Relaxed structures from a DFT study of interstitial H in amorphous Ga-Zn oxide (Ga:Zn = 1:5)

They can include metastable forms and reference structures, such as a clean host or a free molecule. Learned potentials proposed many of the starting structures, and made any amorphous part.

A periodic cell (Ga12HO78Zn60, net moment 1 μB), relaxed in r2SCAN:
151
Lattice="12.3414 0 0 0 12.3414 0 0 0 12.3414" pbc="T T T"
Zn 6.298 2.597 0.335
Zn 3.152 10.247 0.292
Ga 0.245 11.695 0.276
Zn 2.825 2.804 0.545
O 0.892 3.831 0.497
Zn 6.381 10.916 0.6
O 4.821 3.768 0.741
O 4.492 11.575 0.71
Zn 11.887 8.304 0.805
O 8.062 2.199 0.881
Ga 1.534 5.495 1.014
Zn 8.647 8.2 0.979
O 9.597 12.029 1.094
Zn 9.189 3.787 1.325
O 6.86 9.095 1.33
O 0.149 6.605 1.418
O 2.834 8.73 1.434
O 0.019 10.193 1.403
O 0.051 0.717 1.473
Ga 6.217 7.357 1.534
O 7.83 6.497 1.665
Ga 8.306 0.715 1.991
O 10.219 8.641 1.954
Zn 0.268 2.736 2.051
Zn 10.437 10.583 2.095
Zn 4.505 4.978 2.236
O 6.975 11.841 2.189
O 2.378 2.364 2.303
O 10.932 3.731 2.416
O 2.585 5.312 2.522
Zn 1.5 9.807 2.583
Zn 11.487 5.586 2.716
Zn 4.39 11.777 2.703
O 4.986 6.906 2.805
Zn 1.619 0.684 2.881
Zn 11.085 0.612 3.109
O 8.186 3.892 3.228
Zn 3.838 8.49 3.171
Zn 6.991 10.105 3.185
O 2.41 11.417 3.325
Zn 8.191 5.834 3.429
O 5.004 10.039 3.5
O 4.722 1.078 3.598
O 9.176 1.235 3.558
Zn 3.68 2.655 3.771
Ga 9.967 8.19 3.789
O 0.184 1.612 3.864
O 4.975 4.157 3.904
O 10.068 6.319 3.899
O 10.441 11.314 3.905
Zn 9.792 3.077 3.953
O 8.298 8.89 4.052
O 2.147 8.898 4.172
Zn 6.705 3.463 4.394
Ga 2.217 5.273 4.359
O 0.422 5.815 4.428
Zn 5.175 6.085 4.728
Zn 0.706 7.758 4.845
O 11.378 8.696 4.812
O 7.038 5.887 4.99
Zn 5.647 0.537 5.146
O 2.349 3.549 5.092
O 7.017 11.303 5.144
Zn 8.844 12.217 5.051
Zn 2.438 10.801 5.215
Zn 0.45 2.822 5.265
O 3.385 6.331 5.313
O 10.869 3.374 5.511
Zn 11.007 5.404 5.522
Zn 5.234 10.265 5.458
Zn 11.289 10.533 5.458
O 6.339 2.237 5.827
Zn 8.016 9.687 5.798
O 5.231 8.475 6.095
O 4.104 11.761 6.138
O 0.694 11.052 6.275
Zn 3.338 8.021 6.368
H 3.128 9.736 6.478
Ga 7.681 6.46 6.589
O 9.634 10.611 6.566
O 8.784 0.99 6.721
O 1.405 7.896 6.689
O 9.351 5.747 6.782
Zn 10.3 2.178 6.961
Zn 2.775 3.188 7.015
O 0.951 2.262 7.077
O 7.956 8.239 7.112
Zn 0.566 0.34 7.33
Ga 7.19 1.727 7.363
O 11.999 5.316 7.351
Zn 0.619 9.485 7.522
Zn 1.341 6.249 7.62
O 6.296 5.986 7.768
Zn 9.632 8.963 7.806
Zn 4.358 0.183 7.949
Zn 5.832 8.076 7.897
O 11.107 0.664 8.037
O 2.577 4.825 8.139
O 6.27 0.384 8.226
Zn 0.065 3.537 8.233
Ga 10.329 5.263 8.209
Zn 9.442 11.916 8.177
O 3.659 2.038 8.328
Zn 4.33 5.657 8.314
O 3.871 7.527 8.309
O 11.412 8.647 8.418
O 10.394 3.454 8.514
O 7.594 2.945 8.694
Zn 6.857 4.627 9.074
O 1.519 9.854 9.178
O 1.211 0.438 9.268
O 9.343 10.218 9.328
Zn 2.623 8.305 9.533
O 1.196 6.85 9.604
Zn 2.08 2.129 9.655
Zn 9.208 2.459 9.737
O 6.317 8.623 9.662
Zn 4.779 2.598 9.846
O 10.471 6.217 9.768
Ga 11.846 7.497 9.804
O 3.96 11.639 9.777
Zn 11.704 0.905 9.882
O 4.95 4.537 9.854
O 8.835 0.545 9.959
O 0.759 3.587 10.039
Ga 2.115 11.339 9.987
Zn 6.935 0.268 10.066
Zn 1.935 5.114 10.16
Zn 5.077 10.028 10.282
Zn 10.974 10.038 10.308
Zn 7.939 9.538 10.371
O 7.612 5.458 10.614
Zn 6.669 7.136 10.825
O 5.861 1.556 11.105
O 10.711 2.107 11.07
O 3.589 9.057 11.074
O 6.699 10.907 11.062
O 3.206 2.066 11.217
Ga 9.238 6.054 11.201
O 11.445 11.687 11.162
O 11.594 8.515 11.286
O 8.58 7.842 11.428
Zn 4.241 0.432 11.553
Zn 11.676 3.691 11.603
Zn 9.746 0.433 11.694
Zn 4.695 5.066 11.661
O 1.898 11.504 11.83
O 2.718 5.798 11.9
O 10.074 4.811 12.238
O 5.36 6.843 12.275
Zn 3.495 7.586 12.331

A periodic cell (Ga12HO78Zn60, net moment 1 μB), relaxed in HSE06:
151
Lattice="12.3414 0 0 0 12.3414 0 0 0 12.3414" pbc="T T T"
Zn 6.345 2.624 0.291
Zn 3.16 10.255 0.293
Ga 0.217 11.655 0.255
Zn 2.855 2.844 0.538
O 0.914 3.816 0.49
O 4.848 3.777 0.705
Zn 6.361 10.977 0.656
Zn 11.838 8.272 0.784
O 4.464 11.61 0.758
O 8.095 2.194 0.863
Ga 1.531 5.489 0.995
Zn 8.613 8.222 0.986
O 9.53 11.98 1.076
Zn 9.222 3.798 1.295
O 0.021 0.697 1.428
O 0.163 6.604 1.415
O 6.831 9.135 1.357
O 12.325 10.163 1.379
Ga 6.189 7.387 1.534
O 2.867 8.734 1.451
O 7.796 6.534 1.655
Ga 8.322 0.726 1.99
Zn 0.275 2.724 2.019
O 10.2 8.626 1.952
Zn 10.425 10.569 2.077
Zn 4.493 4.947 2.218
O 2.473 2.31 2.287
O 6.924 11.936 2.278
O 10.958 3.733 2.39
O 2.578 5.274 2.498
Zn 1.475 9.716 2.527
Zn 11.503 5.586 2.72
Zn 4.287 11.747 2.737
Zn 1.603 0.683 2.794
O 4.976 6.901 2.801
Zn 11.096 0.6 3.094
O 8.246 3.925 3.171
Zn 3.838 8.489 3.209
Zn 6.964 10.109 3.196
O 2.314 11.376 3.224
Zn 8.225 5.858 3.386
O 4.979 10.056 3.547
O 9.189 1.221 3.562
O 0.195 1.62 3.81
Zn 3.702 2.592 3.82
Ga 9.973 8.184 3.783
Zn 9.821 3.07 3.917
O 5 4.086 3.853
O 10.079 6.322 3.894
O 10.46 11.302 3.89
O 4.479 0.853 3.968
O 8.3 8.884 4.037
O 2.14 8.913 4.202
Ga 2.205 5.223 4.326
Zn 6.794 3.645 4.421
O 0.43 5.801 4.426
Zn 5.171 6.018 4.662
Zn 6.124 0.643 4.779
O 11.381 8.666 4.814
Zn 0.719 7.731 4.873
O 7.041 5.816 4.967
O 2.341 3.52 5.08
Zn 2.164 10.766 5.072
O 7.015 11.281 5.144
Zn 8.946 12.163 5.083
Zn 0.449 2.783 5.252
O 3.396 6.256 5.26
O 10.875 3.351 5.5
Zn 11.005 5.376 5.515
Zn 5.194 10.344 5.471
Zn 11.255 10.487 5.452
O 6.524 2.266 5.722
Zn 7.996 9.625 5.792
O 5.18 8.6 6.177
O 0.625 11.047 6.27
Zn 3.409 7.856 6.407
O 9.596 10.593 6.541
Ga 7.682 6.412 6.574
O 3.661 11.253 6.558
O 8.803 0.957 6.726
O 1.473 7.922 6.684
O 9.339 5.69 6.762
Zn 10.306 2.169 6.964
Zn 2.74 3.2 7.009
O 0.933 2.253 7.076
O 7.975 8.182 7.098
H 3.364 10.601 7.214
Ga 7.214 1.726 7.329
Zn 0.556 0.333 7.356
O 11.988 5.336 7.351
Zn 0.627 9.467 7.519
Zn 1.329 6.268 7.612
O 6.3 5.957 7.738
Zn 9.624 8.969 7.811
Zn 5.859 8.067 7.904
O 11.099 0.646 8.048
Zn 4.363 0.268 8.055
O 2.563 4.833 8.129
O 6.267 0.377 8.157
Zn 0.066 3.555 8.222
Ga 10.319 5.253 8.196
Zn 9.427 11.914 8.185
O 3.641 2.066 8.33
Zn 4.344 5.612 8.312
O 3.915 7.474 8.341
O 10.4 3.453 8.511
O 11.428 8.729 8.462
O 7.597 2.938 8.658
O 1.867 9.944 8.895
Zn 6.866 4.618 9.074
O 1.207 0.429 9.287
O 9.291 10.215 9.312
Zn 2.66 8.295 9.521
O 1.193 6.89 9.589
Zn 2.052 2.131 9.677
Zn 9.207 2.453 9.725
O 10.445 6.256 9.725
O 6.319 8.643 9.67
Ga 11.835 7.502 9.792
O 3.999 11.681 9.84
Zn 11.687 0.882 9.891
Zn 4.738 2.629 9.885
O 4.968 4.544 9.861
Zn 6.918 0.273 10.038
O 8.814 0.549 9.957
O 0.755 3.61 10.03
Ga 2.154 11.346 9.975
Zn 1.929 5.141 10.138
Zn 5.084 10.031 10.315
Zn 10.895 10.027 10.323
Zn 7.91 9.567 10.407
O 7.624 5.478 10.594
Zn 6.679 7.15 10.827
O 5.868 1.571 11.086
O 10.708 2.104 11.069
O 3.576 9.068 11.078
O 6.685 10.94 11.111
O 3.201 2.059 11.216
Ga 9.242 6.076 11.183
O 11.405 11.67 11.158
O 11.603 8.523 11.266
O 8.587 7.862 11.434
Zn 4.267 0.454 11.579
Zn 11.682 3.695 11.58
Zn 9.729 0.454 11.701
Zn 4.697 5.106 11.658
O 1.852 11.424 11.796
O 2.711 5.81 11.886
O 10.091 4.836 12.204
O 5.359 6.878 12.271
Zn 3.484 7.593 12.331

A periodic cell (Ga12HO78Zn60, charge -1), relaxed in r2SCAN:
151
Lattice="12.3414 0 0 0 12.3414 0 0 0 12.3414" pbc="T T T"
Zn 3.164 10.254 0.261
Ga 0.244 11.7 0.258
Zn 6.292 2.613 0.407
O 0.903 3.831 0.51
Zn 2.844 2.822 0.579
Zn 6.376 10.926 0.611
O 4.486 11.577 0.722
O 4.824 3.802 0.781
Zn 11.86 8.273 0.792
O 8.068 2.199 0.899
Ga 1.547 5.498 1.018
Zn 8.634 8.214 0.985
O 9.599 12.03 1.095
Zn 9.193 3.789 1.339
O 6.859 9.115 1.337
O 12.322 10.183 1.346
O 0.142 6.587 1.413
O 2.819 8.729 1.371
O 0.057 0.699 1.479
Ga 6.208 7.387 1.528
O 7.811 6.505 1.655
Ga 8.311 0.712 2.007
O 10.214 8.62 1.96
Zn 0.273 2.707 2.055
Zn 10.423 10.568 2.075
O 6.986 11.837 2.188
O 2.365 2.348 2.321
Zn 4.542 5.018 2.308
O 10.936 3.699 2.415
O 2.602 5.326 2.516
Zn 1.441 9.771 2.513
Zn 11.509 5.55 2.726
Zn 4.366 11.752 2.739
O 4.994 6.955 2.817
Zn 1.632 0.66 2.908
Zn 11.091 0.584 3.138
Zn 3.764 8.498 3.135
O 8.185 3.901 3.232
Zn 6.953 10.121 3.234
O 2.371 11.359 3.326
Zn 8.194 5.841 3.412
O 4.754 1.078 3.54
O 4.953 10.015 3.516
O 9.189 1.214 3.575
Zn 3.716 2.648 3.757
Ga 9.943 8.164 3.795
O 0.192 1.578 3.884
O 4.931 4.166 3.943
O 10.077 6.289 3.893
O 10.433 11.274 3.886
Zn 9.771 3.064 3.96
O 2.018 8.794 4.047
O 8.254 8.807 4.039
Ga 2.271 5.267 4.363
O 0.432 5.737 4.421
Zn 6.677 3.625 4.476
Zn 5.238 6.492 4.816
Zn 0.645 7.687 4.849
O 11.32 8.648 4.863
O 7.035 5.838 4.992
O 2.358 3.541 5.102
O 7.034 11.241 5.088
Zn 8.808 12.182 5.06
Zn 5.638 0.593 5.153
Zn 2.309 10.618 5.164
Zn 0.468 2.827 5.254
O 3.384 6.37 5.308
O 10.875 3.343 5.505
Zn 11.014 5.367 5.519
Zn 5.117 10.243 5.507
Zn 11.238 10.501 5.462
O 6.39 2.279 5.834
Zn 7.95 9.622 5.788
O 5.358 8.364 5.977
O 4.317 11.881 6.177
O 0.626 11.04 6.263
Zn 3.31 8.068 6.372
H 3.122 9.797 6.365
Ga 7.701 6.414 6.592
O 9.581 10.596 6.554
O 8.787 0.978 6.732
O 1.333 7.874 6.681
O 9.348 5.662 6.779
Zn 10.317 2.152 6.957
Zn 2.793 3.179 7.013
O 0.964 2.249 7.071
O 8.002 8.183 7.117
Zn 0.57 0.329 7.314
Ga 7.213 1.761 7.378
O 12 5.293 7.355
Zn 0.623 9.473 7.506
Zn 1.345 6.239 7.597
O 6.3 5.971 7.768
Zn 5.858 8.071 7.842
Zn 9.636 8.976 7.799
Zn 4.416 0.221 7.965
O 11.11 0.638 8.036
O 2.589 4.835 8.133
Zn 0.093 3.521 8.232
Ga 10.336 5.223 8.213
Zn 9.423 11.915 8.172
O 6.312 0.464 8.312
Zn 4.336 5.675 8.287
O 3.891 7.562 8.272
O 3.672 2.071 8.361
O 10.433 3.418 8.523
O 11.406 8.691 8.465
O 7.651 2.991 8.695
Zn 6.85 4.632 9.098
O 1.519 9.873 9.165
O 1.222 0.454 9.26
O 9.336 10.235 9.324
Zn 2.625 8.323 9.491
O 1.205 6.857 9.597
O 6.326 8.642 9.618
Zn 2.097 2.135 9.674
Zn 9.232 2.463 9.755
O 10.463 6.207 9.758
Ga 11.847 7.482 9.799
O 3.974 11.668 9.791
Zn 11.709 0.903 9.872
Zn 4.791 2.616 9.881
O 4.941 4.564 9.867
O 8.856 0.559 9.985
O 0.776 3.599 10.044
Ga 2.13 11.354 9.971
Zn 6.96 0.303 10.132
Zn 1.956 5.122 10.146
Zn 5.09 10.048 10.253
Zn 11.007 10.03 10.259
Zn 7.942 9.553 10.37
O 7.6 5.482 10.628
Zn 6.663 7.166 10.808
O 3.601 9.069 11.032
O 10.743 2.106 11.086
O 6.701 10.912 11.072
O 11.45 11.679 11.139
O 5.866 1.586 11.158
O 3.213 2.082 11.246
Ga 9.234 6.065 11.205
O 11.573 8.494 11.279
O 8.576 7.857 11.429
Zn 4.245 0.446 11.576
Zn 11.693 3.696 11.616
Zn 9.768 0.432 11.705
Zn 4.706 5.075 11.685
O 1.9 11.512 11.815
O 2.72 5.798 11.892
O 10.069 4.812 12.235
O 5.36 6.87 12.266
Zn 3.487 7.592 12.28

A periodic cell (Ga12HO78Zn60, charge -1), relaxed in HSE06:
151
Lattice="12.3414 0 0 0 12.3414 0 0 0 12.3414" pbc="T T T"
Zn 3.169 10.254 0.24
Ga 0.241 11.689 0.252
Zn 6.288 2.612 0.415
O 0.906 3.839 0.509
Zn 2.848 2.844 0.577
Zn 6.369 10.921 0.619
O 4.483 11.573 0.723
O 4.823 3.813 0.78
Zn 11.841 8.262 0.782
O 8.063 2.205 0.917
Ga 1.547 5.501 1.02
Zn 8.621 8.201 1.001
O 9.61 12.041 1.1
Zn 9.198 3.791 1.34
O 6.853 9.111 1.343
O 12.314 10.174 1.33
O 0.146 6.586 1.413
O 2.824 8.738 1.363
O 0.054 0.687 1.468
Ga 6.203 7.392 1.537
O 7.795 6.505 1.671
Ga 8.319 0.713 2.009
Zn 0.278 2.699 2.044
O 10.209 8.617 1.959
Zn 10.425 10.564 2.073
O 7.003 11.836 2.18
O 2.366 2.333 2.309
Zn 4.539 5.024 2.322
O 10.942 3.7 2.408
O 2.596 5.319 2.514
Zn 1.441 9.767 2.487
Zn 11.517 5.55 2.734
Zn 4.349 11.742 2.742
O 4.989 6.962 2.817
Zn 1.616 0.655 2.893
Zn 11.087 0.583 3.13
Zn 3.751 8.506 3.13
O 8.19 3.903 3.246
Zn 6.946 10.133 3.243
O 2.353 11.353 3.307
Zn 8.197 5.836 3.424
O 4.946 10.013 3.524
O 4.741 1.056 3.553
O 9.191 1.21 3.576
Zn 3.713 2.636 3.742
Ga 9.945 8.159 3.791
O 0.186 1.581 3.871
O 4.927 4.14 3.928
O 10.081 6.29 3.893
O 10.439 11.274 3.877
Zn 9.778 3.06 3.951
O 1.993 8.787 4.028
O 8.262 8.802 4.03
Ga 2.283 5.263 4.362
O 0.442 5.731 4.425
Zn 6.669 3.637 4.488
Zn 5.254 6.564 4.822
Zn 0.641 7.68 4.856
O 11.314 8.641 4.863
O 7.03 5.844 5.001
O 2.357 3.543 5.101
Zn 2.249 10.582 5.132
O 7.039 11.228 5.084
Zn 8.796 12.185 5.064
Zn 5.63 0.603 5.167
Zn 0.473 2.82 5.248
O 3.392 6.375 5.292
O 10.878 3.34 5.504
Zn 11.013 5.359 5.521
Zn 5.096 10.254 5.51
Zn 11.222 10.494 5.454
O 6.402 2.281 5.844
Zn 7.954 9.607 5.779
O 5.369 8.372 5.983
O 4.341 11.892 6.208
H 3.146 9.812 6.317
O 0.61 11.032 6.264
Zn 3.315 8.059 6.38
Ga 7.706 6.406 6.596
O 9.572 10.595 6.552
O 8.786 0.983 6.736
O 1.339 7.875 6.682
O 9.347 5.652 6.786
Zn 10.314 2.155 6.959
Zn 2.788 3.179 7.015
O 0.961 2.248 7.069
O 8.009 8.171 7.114
Zn 0.566 0.326 7.32
Ga 7.219 1.769 7.386
O 11.999 5.299 7.358
Zn 0.626 9.468 7.51
Zn 1.343 6.24 7.6
O 6.306 5.966 7.768
Zn 5.869 8.054 7.848
Zn 9.633 8.99 7.8
Zn 4.433 0.237 7.984
O 11.108 0.637 8.034
O 2.594 4.838 8.13
Zn 0.099 3.529 8.229
Ga 10.34 5.218 8.21
Zn 9.419 11.919 8.171
O 6.326 0.481 8.329
Zn 4.341 5.674 8.29
O 3.896 7.56 8.272
O 3.671 2.079 8.37
O 10.443 3.42 8.523
O 11.404 8.693 8.468
O 7.664 3.004 8.69
Zn 6.849 4.634 9.109
O 1.536 9.879 9.154
O 1.222 0.448 9.261
O 9.334 10.237 9.327
Zn 2.625 8.323 9.488
O 1.199 6.86 9.594
O 6.332 8.642 9.621
Zn 2.098 2.126 9.678
O 10.46 6.208 9.748
Zn 9.24 2.461 9.752
Ga 11.842 7.48 9.789
O 3.972 11.665 9.8
Zn 11.705 0.888 9.868
Zn 4.776 2.622 9.9
O 4.944 4.568 9.875
O 8.86 0.564 9.996
O 0.785 3.599 10.038
Ga 2.132 11.354 9.969
Zn 6.965 0.312 10.146
Zn 1.952 5.128 10.142
Zn 5.096 10.048 10.253
Zn 11.003 10.022 10.261
Zn 7.938 9.56 10.37
O 7.606 5.493 10.626
Zn 6.675 7.176 10.825
O 3.608 9.061 11.025
O 10.756 2.106 11.082
O 6.7 10.915 11.079
O 11.45 11.672 11.137
O 5.863 1.59 11.169
Ga 9.237 6.069 11.197
O 3.21 2.075 11.252
O 11.57 8.482 11.269
O 8.584 7.856 11.44
Zn 4.248 0.442 11.573
Zn 11.696 3.7 11.609
Zn 9.787 0.444 11.711
Zn 4.706 5.088 11.691
O 1.889 11.498 11.807
O 2.716 5.806 11.894
O 10.066 4.818 12.225
O 5.364 6.877 12.274
Zn 3.493 7.595 12.281

A periodic cell (Ga12HO78Zn60, charge +1), relaxed in r2SCAN:
151
Lattice="12.3414 0 0 0 12.3414 0 0 0 12.3414" pbc="T T T"
Zn 6.324 2.637 0.293
Zn 3.128 10.295 0.312
Ga 0.207 11.749 0.316
O 0.91 3.879 0.398
Zn 2.839 2.851 0.56
O 4.812 3.777 0.718
Zn 6.377 11.028 0.652
O 4.472 11.632 0.731
Zn 11.83 8.315 0.798
O 8.079 2.219 0.859
Ga 1.523 5.536 0.971
Zn 8.619 8.251 0.967
O 9.461 11.968 1.019
Zn 9.215 3.811 1.311
O 6.838 9.176 1.342
O 0.141 6.634 1.408
O 2.841 8.752 1.446
O 12.297 10.225 1.394
Ga 6.188 7.426 1.526
O 12.301 0.761 1.551
O 7.794 6.561 1.645
Zn 0.256 2.73 1.85
Ga 8.326 0.745 1.984
O 10.191 8.662 1.95
Zn 10.382 10.619 2.062
Zn 4.488 5.002 2.206
O 2.292 2.388 2.315
O 6.906 11.974 2.307
O 11.023 3.699 2.424
O 2.568 5.31 2.479
Zn 1.443 9.731 2.523
Zn 11.51 5.591 2.716
Zn 4.269 11.754 2.7
O 4.97 6.933 2.797
Zn 1.582 0.718 2.953
O 8.261 3.96 3.154
Zn 3.815 8.508 3.21
Zn 6.962 10.116 3.19
O 2.329 11.377 3.196
Zn 11.11 0.599 3.265
Zn 8.211 5.906 3.384
O 4.973 10.072 3.525
O 9.203 1.25 3.554
Zn 3.658 2.647 3.806
O 4.983 4.113 3.835
Ga 9.961 8.21 3.78
O 4.457 0.921 3.861
Zn 9.807 3.096 3.931
O 10.078 6.335 3.877
O 10.341 11.262 3.901
O 8.261 8.86 4.045
O 2.115 8.932 4.192
O 0.254 1.159 4.285
Ga 2.185 5.266 4.311
Zn 6.782 3.656 4.383
O 0.413 5.841 4.417
Zn 6.105 0.647 4.67
Zn 5.159 6.043 4.668
O 11.366 8.696 4.818
Zn 0.698 7.762 4.886
O 7.026 5.826 4.961
O 2.311 3.552 5.065
Zn 2.109 10.796 5.053
O 6.993 11.3 5.126
Zn 8.903 12.179 5.083
Zn 0.454 2.767 5.23
O 3.385 6.297 5.244
Zn 5.177 10.375 5.447
O 10.9 3.372 5.476
Zn 11.002 5.41 5.507
Zn 11.229 10.519 5.465
O 6.51 2.253 5.657
Zn 7.985 9.647 5.788
O 5.151 8.637 6.179
O 0.609 11.032 6.294
Zn 3.389 7.89 6.412
O 3.65 11.294 6.527
Ga 7.653 6.442 6.574
O 9.571 10.604 6.568
O 8.79 0.976 6.709
O 1.466 7.959 6.693
O 9.324 5.737 6.75
Zn 10.305 2.182 6.931
Zn 2.723 3.252 7.013
O 0.945 2.297 7.098
O 7.926 8.22 7.113
H 3.399 10.604 7.165
Zn 0.542 0.376 7.289
Ga 7.179 1.731 7.286
O 11.972 5.367 7.336
Zn 0.576 9.481 7.543
Zn 1.303 6.307 7.623
O 6.273 5.993 7.749
Zn 9.593 8.967 7.828
Zn 5.842 8.13 7.911
O 11.091 0.675 8.027
Zn 4.326 0.297 8.055
O 6.235 0.391 8.141
O 2.561 4.884 8.127
Zn 0.033 3.581 8.198
Ga 10.301 5.296 8.193
Zn 9.429 11.928 8.18
O 3.633 2.108 8.328
Zn 4.328 5.673 8.329
O 3.896 7.542 8.362
O 11.384 8.641 8.397
O 10.365 3.48 8.475
O 7.553 2.949 8.625
Zn 6.849 4.634 9.062
O 1.663 9.926 9.055
O 1.192 0.467 9.264
O 9.321 10.235 9.339
Zn 2.622 8.327 9.549
O 1.174 6.902 9.605
Zn 2.031 2.168 9.661
Zn 9.181 2.472 9.673
O 6.31 8.678 9.685
O 10.455 6.228 9.768
Ga 11.813 7.525 9.801
O 3.949 11.693 9.825
O 8.795 0.571 9.926
Zn 11.684 0.928 9.869
Zn 4.729 2.662 9.875
O 4.951 4.578 9.866
Zn 6.895 0.303 10.016
O 0.729 3.645 10.002
Ga 2.093 11.382 10.01
Zn 1.919 5.16 10.142
Zn 5.066 10.067 10.331
Zn 7.909 9.601 10.407
Zn 10.89 10.085 10.396
O 7.605 5.48 10.597
Zn 6.666 7.163 10.809
O 10.679 2.143 11.041
O 5.846 1.595 11.078
O 3.557 9.118 11.091
O 6.679 10.978 11.101
O 3.175 2.099 11.219
Ga 9.222 6.08 11.204
O 11.415 11.744 11.191
O 11.59 8.559 11.277
O 8.574 7.874 11.423
Zn 11.65 3.75 11.52
Zn 4.23 0.481 11.566
Zn 9.696 0.489 11.675
Zn 4.687 5.119 11.666
O 2.719 5.847 11.873
O 1.852 11.539 11.854
O 10.082 4.852 12.248
O 5.353 6.897 12.267
Zn 3.485 7.629 12.322

A periodic cell (Ga12HO78Zn60, charge +1), relaxed in HSE06:
151
Lattice="12.3414 0 0 0 12.3414 0 0 0 12.3414" pbc="T T T"
Zn 6.323 2.646 0.292
Zn 3.14 10.278 0.292
Ga 0.202 11.68 0.256
Zn 2.832 2.86 0.539
O 0.894 3.84 0.489
O 4.831 3.802 0.703
Zn 6.343 10.999 0.654
Zn 11.821 8.297 0.782
O 4.446 11.632 0.757
O 8.069 2.222 0.871
Ga 1.513 5.512 0.995
Zn 8.596 8.242 0.985
O 9.518 12.01 1.078
Zn 9.201 3.824 1.299
O 0.004 0.721 1.428
O 0.146 6.628 1.412
O 2.848 8.758 1.45
O 6.813 9.157 1.354
O 12.311 10.187 1.379
Ga 6.173 7.41 1.534
O 7.778 6.558 1.659
O 10.183 8.655 1.948
Ga 8.306 0.75 1.99
Zn 0.255 2.749 2.018
Zn 10.412 10.595 2.078
Zn 4.475 4.969 2.218
O 2.455 2.337 2.288
O 6.91 11.956 2.274
O 10.94 3.761 2.389
O 2.56 5.296 2.495
Zn 1.46 9.744 2.528
Zn 11.487 5.612 2.719
Zn 4.271 11.771 2.735
Zn 1.584 0.71 2.794
O 4.956 6.923 2.797
Zn 11.079 0.627 3.093
O 8.231 3.952 3.175
Zn 3.819 8.512 3.208
Zn 6.947 10.131 3.192
O 2.296 11.404 3.227
Zn 8.209 5.885 3.391
O 4.962 10.079 3.545
O 9.171 1.246 3.562
O 0.176 1.651 3.806
Zn 3.686 2.616 3.82
Ga 9.959 8.211 3.778
Zn 9.805 3.095 3.918
O 4.984 4.109 3.852
O 10.064 6.35 3.894
O 10.444 11.329 3.89
O 4.467 0.878 3.962
O 8.287 8.912 4.034
O 2.123 8.941 4.202
Ga 2.189 5.247 4.324
Zn 6.778 3.668 4.421
O 0.415 5.825 4.424
Zn 5.154 6.039 4.658
Zn 6.109 0.665 4.778
O 11.372 8.694 4.802
Zn 0.705 7.754 4.872
O 7.022 5.844 4.97
O 2.325 3.545 5.083
Zn 2.144 10.79 5.072
O 6.997 11.305 5.142
Zn 8.931 12.188 5.083
Zn 0.431 2.808 5.252
O 3.38 6.285 5.251
O 10.858 3.376 5.501
Zn 10.988 5.403 5.514
Zn 5.177 10.369 5.467
Zn 11.238 10.51 5.451
O 6.51 2.287 5.72
Zn 7.983 9.65 5.788
O 5.154 8.635 6.188
O 0.608 11.069 6.272
Zn 3.392 7.877 6.41
O 9.581 10.616 6.54
Ga 7.663 6.438 6.576
O 3.643 11.282 6.555
O 8.786 0.979 6.726
O 1.457 7.946 6.684
O 9.323 5.722 6.764
Zn 10.286 2.195 6.963
Zn 2.716 3.227 7.013
O 0.913 2.276 7.076
O 7.952 8.21 7.096
H 3.351 10.629 7.211
Ga 7.197 1.749 7.328
O 11.973 5.357 7.349
Zn 0.536 0.355 7.357
Zn 0.607 9.486 7.519
Zn 1.311 6.293 7.614
O 6.283 5.982 7.742
Zn 9.603 8.992 7.811
Zn 5.839 8.092 7.908
O 11.079 0.672 8.047
Zn 4.344 0.295 8.058
O 2.547 4.859 8.132
O 6.246 0.406 8.158
Zn 0.046 3.577 8.223
Ga 10.304 5.278 8.194
Zn 9.411 11.936 8.185
O 3.619 2.091 8.332
Zn 4.327 5.638 8.32
O 3.895 7.497 8.346
O 10.382 3.478 8.51
O 11.407 8.744 8.454
O 7.579 2.961 8.657
O 1.834 9.963 8.905
Zn 6.85 4.64 9.074
O 1.189 0.452 9.286
O 9.275 10.238 9.313
Zn 2.638 8.318 9.522
O 1.171 6.913 9.591
Zn 2.031 2.153 9.68
Zn 9.192 2.471 9.719
O 10.429 6.274 9.726
O 6.298 8.666 9.674
Ga 11.814 7.526 9.79
O 3.978 11.702 9.838
Zn 11.668 0.901 9.89
Zn 4.717 2.651 9.887
O 4.95 4.565 9.864
Zn 6.899 0.299 10.039
O 8.795 0.57 9.958
O 0.738 3.633 10.03
Ga 2.133 11.368 9.976
Zn 1.904 5.166 10.14
Zn 10.875 10.049 10.327
Zn 5.063 10.053 10.321
Zn 7.889 9.592 10.401
O 7.603 5.501 10.595
Zn 6.663 7.174 10.829
O 5.845 1.593 11.089
O 10.691 2.124 11.066
O 3.555 9.09 11.079
O 6.665 10.963 11.109
O 3.182 2.083 11.217
Ga 9.222 6.097 11.18
O 11.389 11.691 11.159
O 11.58 8.544 11.265
O 8.569 7.883 11.434
Zn 4.244 0.474 11.578
Zn 11.66 3.712 11.583
Zn 9.714 0.474 11.7
Zn 4.683 5.129 11.658
O 1.837 11.453 11.798
O 2.693 5.832 11.887
O 10.068 4.856 12.203
O 5.34 6.9 12.272
Zn 3.468 7.617 12.332
